Relaxed crystal structures

BaNiP2O7 (P-1), relaxed in r2SCAN+U:
{"group": "P-1", "cell": {"a": 5.296, "b": 7.297, "c": 7.599, "alpha": 101.94, "beta": 91.8, "gamma": 95.33}, "sites": [["Ba", "2i", 0.1927, 0.2777, 0.4332], ["Ni", "2i", 0.1786, 0.1244, 0.9021], ["P", "2i", 0.2953, 0.6941, 0.9], ["P", "2i", 0.3128, 0.7706, 0.2843], ["O", "2i", 0.0902, 0.8923, 0.2979], ["O", "2i", 0.1077, 0.8483, 0.9108], ["O", "2i", 0.2093, 0.5266, 0.7554], ["O", "2i", 0.2748, 0.6286, 0.0898], ["O", "2i", 0.3028, 0.652, 0.4251], ["O", "2i", 0.4321, 0.2217, 0.1076], ["O", "2i", 0.4307, 0.114, 0.7088]]}

Ba4Ni4SiO3(PO4)(P2O7)3 (P1), relaxed in r2SCAN+U:
{"group": "P1", "cell": {"a": 10.577, "b": 7.298, "c": 7.662, "alpha": 102.23, "beta": 91.9, "gamma": 95.62}, "sites": [["Ba", "1a", 0.0964, 0.2777, 0.4332], ["Ba", "1a", 0.5962, 0.2752, 0.4338], ["Ba", "1a", 0.4044, 0.719, 0.5712], ["Ba", "1a", 0.9033, 0.7243, 0.57], ["Ni", "1a", 0.0887, 0.1256, 0.9025], ["Ni", "1a", 0.5891, 0.1258, 0.9041], ["Ni", "1a", 0.4074, 0.877, 0.0954], ["Ni", "1a", 0.9108, 0.8799, 0.0997], ["P", "1a", 0.1448, 0.6927, 0.8932], ["P", "1a", 0.647, 0.6959, 0.9014], ["P", "1a", 0.3528, 0.3063, 0.1001], ["P", "1a", 0.8529, 0.3098, 0.1004], ["Si", "1a", 0.152, 0.761, 0.2729], ["P", "1a", 0.6543, 0.7693, 0.2823], ["P", "1a", 0.3436, 0.2291, 0.7179], ["P", "1a", 0.8428, 0.2324, 0.7183], ["O", "1a", 0.0382, 0.8948, 0.2948], ["O", "1a", 0.5413, 0.8879, 0.2962], ["O", "1a", 0.454, 0.1061, 0.7048], ["O", "1a", 0.9541, 0.1114, 0.7042], ["O", "1a", 0.0526, 0.8506, 0.9097], ["O", "1a", 0.553, 0.8497, 0.9143], ["O", "1a", 0.4468, 0.1524, 0.0894], ["O", "1a", 0.9458, 0.1551, 0.0881], ["O", "1a", 0.1, 0.5336, 0.74], ["O", "1a", 0.6042, 0.5302, 0.7542], ["O", "1a", 0.3959, 0.4739, 0.2449], ["O", "1a", 0.8974, 0.4771, 0.2457], ["O", "1a", 0.1338, 0.6182, 0.0718], ["O", "1a", 0.6363, 0.6275, 0.0878], ["O", "1a", 0.3635, 0.3715, 0.9119], ["O", "1a", 0.8624, 0.3752, 0.9122], ["O", "1a", 0.1606, 0.647, 0.4262], ["O", "1a", 0.6512, 0.6504, 0.4212], ["O", "1a", 0.3501, 0.3471, 0.5781], ["O", "1a", 0.8461, 0.3498, 0.5781], ["O", "1a", 0.2165, 0.2198, 0.107], ["O", "1a", 0.716, 0.2263, 0.1089], ["O", "1a", 0.2825, 0.778, 0.8875], ["O", "1a", 0.7836, 0.7816, 0.8957], ["O", "1a", 0.214, 0.1159, 0.7103], ["O", "1a", 0.7144, 0.1154, 0.7121], ["O", "1a", 0.2854, 0.897, 0.2799], ["O", "1a", 0.7811, 0.8899, 0.2898]]}

Ba4Ni3V(P2O7)4 (P1), relaxed in r2SCAN+U:
{"group": "P1", "cell": {"a": 10.683, "b": 7.244, "c": 7.592, "alpha": 101.74, "beta": 91.57, "gamma": 95.24}, "sites": [["Ba", "1a", 0.0964, 0.2777, 0.4332], ["Ba", "1a", 0.5951, 0.2803, 0.4313], ["Ba", "1a", 0.4018, 0.7267, 0.5675], ["Ba", "1a", 0.8983, 0.7229, 0.5653], ["V", "1a", 0.0879, 0.1331, 0.9006], ["Ni", "1a", 0.5882, 0.1258, 0.9006], ["Ni", "1a", 0.408, 0.8744, 0.0979], ["Ni", "1a", 0.9079, 0.8725, 0.0988], ["P", "1a", 0.1459, 0.6863, 0.9042], ["P", "1a", 0.6463, 0.6941, 0.9009], ["P", "1a", 0.3546, 0.3097, 0.1009], ["P", "1a", 0.8484, 0.3074, 0.0982], ["P", "1a", 0.1544, 0.7716, 0.2885], ["P", "1a", 0.6539, 0.773, 0.2847], ["P", "1a", 0.3455, 0.2321, 0.7127], ["P", "1a", 0.8395, 0.2283, 0.7102], ["O", "1a", 0.0432, 0.8929, 0.298], ["O", "1a", 0.5428, 0.8945, 0.2965], ["O", "1a", 0.4567, 0.1111, 0.7002], ["O", "1a", 0.9488, 0.1038, 0.692], ["O", "1a", 0.0512, 0.8388, 0.9096], ["O", "1a", 0.5516, 0.8473, 0.9098], ["O", "1a", 0.4466, 0.1527, 0.0883], ["O", "1a", 0.9412, 0.1526, 0.0934], ["O", "1a", 0.1061, 0.5099, 0.7669], ["O", "1a", 0.6057, 0.5241, 0.7577], ["O", "1a", 0.3996, 0.4804, 0.2412], ["O", "1a", 0.8904, 0.4796, 0.2385], ["O", "1a", 0.1368, 0.6252, 0.0969], ["O", "1a", 0.6364, 0.6292, 0.0915], ["O", "1a", 0.3613, 0.3723, 0.9084], ["O", "1a", 0.8606, 0.3685, 0.9056], ["O", "1a", 0.1488, 0.655, 0.4325], ["O", "1a", 0.6489, 0.6553, 0.4276], ["O", "1a", 0.3507, 0.3537, 0.5731], ["O", "1a", 0.8452, 0.3507, 0.5712], ["O", "1a", 0.2205, 0.2264, 0.1155], ["O", "1a", 0.7132, 0.2238, 0.1056], ["O", "1a", 0.2803, 0.7737, 0.8943], ["O", "1a", 0.7811, 0.7807, 0.8936], ["O", "1a", 0.2197, 0.1126, 0.7014], ["O", "1a", 0.7124, 0.1136, 0.7053], ["O", "1a", 0.2816, 0.8867, 0.2927], ["O", "1a", 0.781, 0.8889, 0.2911]]}

Ba4Ni3Cr(P2O7)4 (P1), relaxed in r2SCAN+U:
{"group": "P1", "cell": {"a": 10.624, "b": 7.326, "c": 7.597, "alpha": 102.2, "beta": 91.58, "gamma": 95.3}, "sites": [["Ba", "1a", 0.0964, 0.2777, 0.4332], ["Ba", "1a", 0.5953, 0.28, 0.4321], ["Ba", "1a", 0.4006, 0.7241, 0.5687], ["Ba", "1a", 0.9001, 0.7233, 0.5665], ["Cr", "1a", 0.0882, 0.1447, 0.9018], ["Ni", "1a", 0.5879, 0.1224, 0.9011], ["Ni", "1a", 0.4072, 0.8758, 0.0982], ["Ni", "1a", 0.9091, 0.8721, 0.0959], ["P", "1a", 0.1446, 0.6844, 0.9014], ["P", "1a", 0.6448, 0.6953, 0.8993], ["P", "1a", 0.3542, 0.3073, 0.1015], ["P", "1a", 0.85, 0.3046, 0.0994], ["P", "1a", 0.1544, 0.7688, 0.2859], ["P", "1a", 0.6541, 0.7728, 0.2839], ["P", "1a", 0.3452, 0.2326, 0.7159], ["P", "1a", 0.8408, 0.2306, 0.7138], ["O", "1a", 0.0434, 0.8903, 0.2968], ["O", "1a", 0.5431, 0.8944, 0.2972], ["O", "1a", 0.4548, 0.1087, 0.7015], ["O", "1a", 0.9515, 0.1079, 0.6985], ["O", "1a", 0.0454, 0.8269, 0.9078], ["O", "1a", 0.5502, 0.8477, 0.9097], ["O", "1a", 0.4461, 0.1515, 0.0893], ["O", "1a", 0.9443, 0.1509, 0.087], ["O", "1a", 0.1106, 0.5115, 0.7583], ["O", "1a", 0.6032, 0.5274, 0.7544], ["O", "1a", 0.3974, 0.4738, 0.2467], ["O", "1a", 0.8926, 0.4713, 0.2447], ["O", "1a", 0.1381, 0.6228, 0.094], ["O", "1a", 0.6351, 0.6304, 0.089], ["O", "1a", 0.3644, 0.3726, 0.9118], ["O", "1a", 0.8602, 0.3704, 0.9098], ["O", "1a", 0.1485, 0.6538, 0.4295], ["O", "1a", 0.649, 0.6551, 0.4248], ["O", "1a", 0.3505, 0.35, 0.5752], ["O", "1a", 0.8468, 0.3501, 0.5748], ["O", "1a", 0.2184, 0.2236, 0.11], ["O", "1a", 0.7146, 0.2195, 0.1065], ["O", "1a", 0.279, 0.7773, 0.8948], ["O", "1a", 0.78, 0.7813, 0.8915], ["O", "1a", 0.2169, 0.1184, 0.7092], ["O", "1a", 0.7133, 0.1153, 0.7067], ["O", "1a", 0.2823, 0.8843, 0.2934], ["O", "1a", 0.7824, 0.8867, 0.2899]]}

Ba4Ni4CrO3(PO4)(P2O7)3 (P1), relaxed in r2SCAN+U:
{"group": "P1", "cell": {"a": 10.608, "b": 7.331, "c": 7.659, "alpha": 102.61, "beta": 91.96, "gamma": 95.28}, "sites": [["Ba", "1a", 0.0964, 0.2777, 0.4332], ["Ba", "1a", 0.5979, 0.2788, 0.4313], ["Ba", "1a", 0.4112, 0.7254, 0.5698], ["Ba", "1a", 0.9017, 0.7283, 0.5664], ["Ni", "1a", 0.0903, 0.1278, 0.9003], ["Ni", "1a", 0.5913, 0.1339, 0.9024], ["Ni", "1a", 0.4116, 0.8872, 0.0912], ["Ni", "1a", 0.9118, 0.8835, 0.0963], ["P", "1a", 0.1477, 0.6971, 0.892], ["P", "1a", 0.6485, 0.7027, 0.8957], ["P", "1a", 0.3525, 0.313, 0.0986], ["P", "1a", 0.8551, 0.3135, 0.0992], ["Cr", "1a", 0.1595, 0.7742, 0.2859], ["P", "1a", 0.6558, 0.7734, 0.2767], ["P", "1a", 0.3446, 0.2343, 0.7156], ["P", "1a", 0.8446, 0.2368, 0.7168], ["O", "1a", 0.0354, 0.9068, 0.3013], ["O", "1a", 0.5446, 0.8947, 0.2921], ["O", "1a", 0.4558, 0.1129, 0.7032], ["O", "1a", 0.9555, 0.1148, 0.7019], ["O", "1a", 0.055, 0.8545, 0.9104], ["O", "1a", 0.5561, 0.8584, 0.9094], ["O", "1a", 0.4489, 0.1625, 0.0884], ["O", "1a", 0.9472, 0.158, 0.0852], ["O", "1a", 0.1034, 0.5388, 0.7371], ["O", "1a", 0.604, 0.539, 0.7468], ["O", "1a", 0.3926, 0.4815, 0.2443], ["O", "1a", 0.9001, 0.4795, 0.2454], ["O", "1a", 0.1382, 0.6188, 0.0674], ["O", "1a", 0.6367, 0.6331, 0.0807], ["O", "1a", 0.3628, 0.3767, 0.9102], ["O", "1a", 0.8642, 0.3791, 0.9113], ["O", "1a", 0.1552, 0.6503, 0.4381], ["O", "1a", 0.6516, 0.6535, 0.414], ["O", "1a", 0.3503, 0.3515, 0.5761], ["O", "1a", 0.848, 0.3535, 0.577], ["O", "1a", 0.2176, 0.2243, 0.105], ["O", "1a", 0.7184, 0.2322, 0.1074], ["O", "1a", 0.2844, 0.7843, 0.8863], ["O", "1a", 0.7849, 0.7845, 0.8897], ["O", "1a", 0.2161, 0.1198, 0.707], ["O", "1a", 0.7163, 0.1217, 0.7101], ["O", "1a", 0.2952, 0.9081, 0.2917], ["O", "1a", 0.7829, 0.8904, 0.2854]]}

Ba4Ni4MoO3(PO4)(P2O7)3 (P1), relaxed in r2SCAN+U:
{"group": "P1", "cell": {"a": 10.667, "b": 7.136, "c": 7.83, "alpha": 103.41, "beta": 86.6, "gamma": 94.59}, "sites": [["Ba", "1a", 0.0964, 0.2777, 0.4332], ["Ba", "1a", 0.6053, 0.3185, 0.4413], ["Ba", "1a", 0.3695, 0.7676, 0.5833], ["Ba", "1a", 0.8641, 0.778, 0.5467], ["Ni", "1a", 0.0666, 0.1661, 0.8975], ["Ni", "1a", 0.5687, 0.1772, 0.9007], ["Ni", "1a", 0.3873, 0.9589, 0.1225], ["Ni", "1a", 0.8839, 0.9118, 0.0854], ["P", "1a", 0.1241, 0.7311, 0.8793], ["P", "1a", 0.6217, 0.745, 0.9023], ["P", "1a", 0.3131, 0.3731, 0.0858], ["P", "1a", 0.8165, 0.3447, 0.0946], ["Mo", "1a", 0.1411, 0.7642, 0.2424], ["P", "1a", 0.6186, 0.8142, 0.2769], ["P", "1a", 0.3347, 0.2705, 0.7108], ["P", "1a", 0.8322, 0.2831, 0.7219], ["O", "1a", 0.0062, 0.9245, 0.2686], ["O", "1a", 0.5134, 0.9539, 0.3005], ["O", "1a", 0.4461, 0.147, 0.7101], ["O", "1a", 0.946, 0.1594, 0.7042], ["O", "1a", 0.0227, 0.8786, 0.881], ["O", "1a", 0.5236, 0.9009, 0.9193], ["O", "1a", 0.4208, 0.2454, 0.1018], ["O", "1a", 0.9183, 0.1981, 0.0806], ["O", "1a", 0.1496, 0.6116, 0.6988], ["O", "1a", 0.5892, 0.5747, 0.7568], ["O", "1a", 0.3152, 0.5667, 0.2169], ["O", "1a", 0.831, 0.5136, 0.2456], ["O", "1a", 0.0759, 0.6032, 0.0091], ["O", "1a", 0.603, 0.6733, 0.0848], ["O", "1a", 0.3366, 0.4264, 0.8969], ["O", "1a", 0.8333, 0.4216, 0.9149], ["O", "1a", 0.0805, 0.6316, 0.3929], ["O", "1a", 0.5997, 0.6909, 0.4107], ["O", "1a", 0.3526, 0.3773, 0.5649], ["O", "1a", 0.8465, 0.4076, 0.5896], ["O", "1a", 0.1868, 0.2596, 0.0902], ["O", "1a", 0.685, 0.243, 0.0933], ["O", "1a", 0.2438, 0.8442, 0.9626], ["O", "1a", 0.7558, 0.8317, 0.8935], ["O", "1a", 0.209, 0.1515, 0.7079], ["O", "1a", 0.708, 0.1586, 0.7067], ["O", "1a", 0.2607, 0.9583, 0.321], ["O", "1a", 0.7474, 0.9237, 0.2835]]}

Ba3Ni2Cr(P2O7)3 (P-1), relaxed in r2SCAN+U:
{"group": "P-1", "cell": {"a": 15.95, "b": 7.335, "c": 7.597, "alpha": 102.3, "beta": 91.53, "gamma": 95.27}, "sites": [["Ba", "2i", 0.7327, 0.2754, 0.4332], ["Ba", "2i", 0.0659, 0.2779, 0.4308], ["Ba", "2i", 0.3977, 0.2794, 0.4328], ["Cr", "2i", 0.7269, 0.143, 0.9012], ["Ni", "2i", 0.0613, 0.1233, 0.9017], ["Ni", "2i", 0.3922, 0.1284, 0.9036], ["P", "2i", 0.7643, 0.6831, 0.9013], ["P", "2i", 0.0959, 0.6935, 0.8988], ["P", "2i", 0.4315, 0.6968, 0.8996], ["P", "2i", 0.7707, 0.7671, 0.2859], ["P", "2i", 0.1015, 0.7696, 0.2845], ["P", "2i", 0.4385, 0.7709, 0.2855], ["O", "2i", 0.6967, 0.8884, 0.2972], ["O", "2i", 0.0285, 0.8929, 0.2978], ["O", "2i", 0.3649, 0.8943, 0.3011], ["O", "2i", 0.6981, 0.8254, 0.9079], ["O", "2i", 0.0342, 0.8481, 0.91], ["O", "2i", 0.3685, 0.8502, 0.9125], ["O", "2i", 0.7418, 0.5107, 0.7576], ["O", "2i", 0.0681, 0.5265, 0.7535], ["O", "2i", 0.4029, 0.53, 0.7544], ["O", "2i", 0.7598, 0.6213, 0.0937], ["O", "2i", 0.0893, 0.6289, 0.0886], ["O", "2i", 0.425, 0.631, 0.0892], ["O", "2i", 0.7668, 0.6522, 0.4291], ["O", "2i", 0.0982, 0.6529, 0.4256], ["O", "2i", 0.4342, 0.6515, 0.4243], ["O", "2i", 0.8137, 0.2213, 0.1091], ["O", "2i", 0.1464, 0.2236, 0.105], ["O", "2i", 0.4785, 0.2179, 0.108], ["O", "2i", 0.8129, 0.1165, 0.7087], ["O", "2i", 0.1444, 0.1169, 0.7066], ["O", "2i", 0.4762, 0.1158, 0.7082]]}

Ba4Ni3Cr(P2O7)4 (P1), relaxed in r2SCAN+U:
{"group": "P1", "cell": {"a": 11.154, "b": 7.411, "c": 7.573, "alpha": 103.12, "beta": 90.32, "gamma": 97.04}, "sites": [["Cr", "1a", 0.011, 0.4527, 0.4849], ["Ba", "1a", 0.5972, 0.2947, 0.4384], ["Ba", "1a", 0.3853, 0.7183, 0.5502], ["Ba", "1a", 0.8613, 0.7895, 0.5727], ["Ba", "1a", 0.1134, 0.207, 0.906], ["Ni", "1a", 0.5942, 0.1224, 0.9055], ["Ni", "1a", 0.402, 0.8702, 0.0879], ["Ni", "1a", 0.9034, 0.8701, 0.1007], ["P", "1a", 0.1365, 0.6895, 0.8772], ["P", "1a", 0.6454, 0.7045, 0.9007], ["P", "1a", 0.374, 0.2949, 0.1188], ["P", "1a", 0.8478, 0.2939, 0.1183], ["P", "1a", 0.1428, 0.7399, 0.2592], ["P", "1a", 0.6428, 0.7849, 0.2826], ["P", "1a", 0.3695, 0.2156, 0.7058], ["P", "1a", 0.8437, 0.2635, 0.7256], ["O", "1a", 0.0347, 0.8493, 0.2822], ["O", "1a", 0.535, 0.8955, 0.2893], ["O", "1a", 0.482, 0.1127, 0.7], ["O", "1a", 0.941, 0.1403, 0.6634], ["O", "1a", 0.0397, 0.8215, 0.8891], ["O", "1a", 0.5495, 0.8416, 0.9027], ["O", "1a", 0.4594, 0.1386, 0.0898], ["O", "1a", 0.9268, 0.1393, 0.1097], ["O", "1a", 0.11, 0.5164, 0.7222], ["O", "1a", 0.6215, 0.5329, 0.7544], ["O", "1a", 0.434, 0.4709, 0.2409], ["O", "1a", 0.8925, 0.457, 0.2757], ["O", "1a", 0.1235, 0.6028, 0.0558], ["O", "1a", 0.634, 0.639, 0.089], ["O", "1a", 0.3618, 0.3384, 0.9163], ["O", "1a", 0.876, 0.3729, 0.936], ["O", "1a", 0.141, 0.6084, 0.3884], ["O", "1a", 0.639, 0.6772, 0.4303], ["O", "1a", 0.3837, 0.3598, 0.5939], ["O", "1a", 0.8519, 0.4147, 0.6172], ["O", "1a", 0.2519, 0.2209, 0.17], ["O", "1a", 0.7133, 0.234, 0.1144], ["O", "1a", 0.2669, 0.7808, 0.8823], ["O", "1a", 0.7733, 0.8091, 0.9038], ["O", "1a", 0.2582, 0.074, 0.6658], ["O", "1a", 0.7208, 0.1495, 0.7168], ["O", "1a", 0.2695, 0.8427, 0.2658], ["O", "1a", 0.7674, 0.9018, 0.2898]]}

Ba4Ni3Cr(P2O7)4 (P1), relaxed in r2SCAN+U:
{"group": "P1", "cell": {"a": 10.86, "b": 7.507, "c": 7.595, "alpha": 102.1, "beta": 91.48, "gamma": 97.91}, "sites": [["Cr", "1a", -0.0022, 0.4981, 0.5068], ["Ba", "1a", 0.1499, 0.1767, 0.4019], ["Ba", "1a", 0.6037, 0.3061, 0.4359], ["Ba", "1a", 0.3908, 0.7161, 0.5658], ["Ba", "1a", 0.8683, 0.8422, 0.6111], ["Ni", "1a", 0.5992, 0.1263, 0.905], ["Ni", "1a", 0.4059, 0.8845, 0.0962], ["Ni", "1a", 0.9087, 0.8703, 0.1011], ["P", "1a", 0.1411, 0.7035, 0.8831], ["P", "1a", 0.6373, 0.7073, 0.9073], ["P", "1a", 0.3636, 0.2906, 0.0934], ["P", "1a", 0.8585, 0.2862, 0.129], ["P", "1a", 0.1458, 0.7139, 0.2527], ["P", "1a", 0.6455, 0.7884, 0.2883], ["P", "1a", 0.3667, 0.206, 0.7031], ["P", "1a", 0.8608, 0.2867, 0.7428], ["O", "1a", 0.035, 0.8225, 0.29], ["O", "1a", 0.5403, 0.9058, 0.2964], ["O", "1a", 0.4861, 0.1149, 0.6953], ["O", "1a", 0.965, 0.1878, 0.6615], ["O", "1a", 0.0366, 0.8209, 0.9028], ["O", "1a", 0.5465, 0.8513, 0.9091], ["O", "1a", 0.4611, 0.1515, 0.089], ["O", "1a", 0.9436, 0.1443, 0.1399], ["O", "1a", 0.1209, 0.5522, 0.7127], ["O", "1a", 0.6013, 0.5421, 0.7605], ["O", "1a", 0.4076, 0.4634, 0.2327], ["O", "1a", 0.8837, 0.4502, 0.2889], ["O", "1a", 0.1303, 0.5997, 0.0511], ["O", "1a", 0.626, 0.6437, 0.0967], ["O", "1a", 0.3709, 0.3429, 0.8975], ["O", "1a", 0.8897, 0.373, 0.9541], ["O", "1a", 0.145, 0.5739, 0.3722], ["O", "1a", 0.6383, 0.6811, 0.4368], ["O", "1a", 0.3714, 0.3336, 0.5698], ["O", "1a", 0.85, 0.4497, 0.6531], ["O", "1a", 0.2366, 0.1921, 0.1071], ["O", "1a", 0.7205, 0.2125, 0.1118], ["O", "1a", 0.2755, 0.7961, 0.896], ["O", "1a", 0.771, 0.8043, 0.9094], ["O", "1a", 0.2533, 0.0615, 0.6663], ["O", "1a", 0.7391, 0.1524, 0.7245], ["O", "1a", 0.2694, 0.8432, 0.2791], ["O", "1a", 0.7764, 0.8961, 0.2933]]}
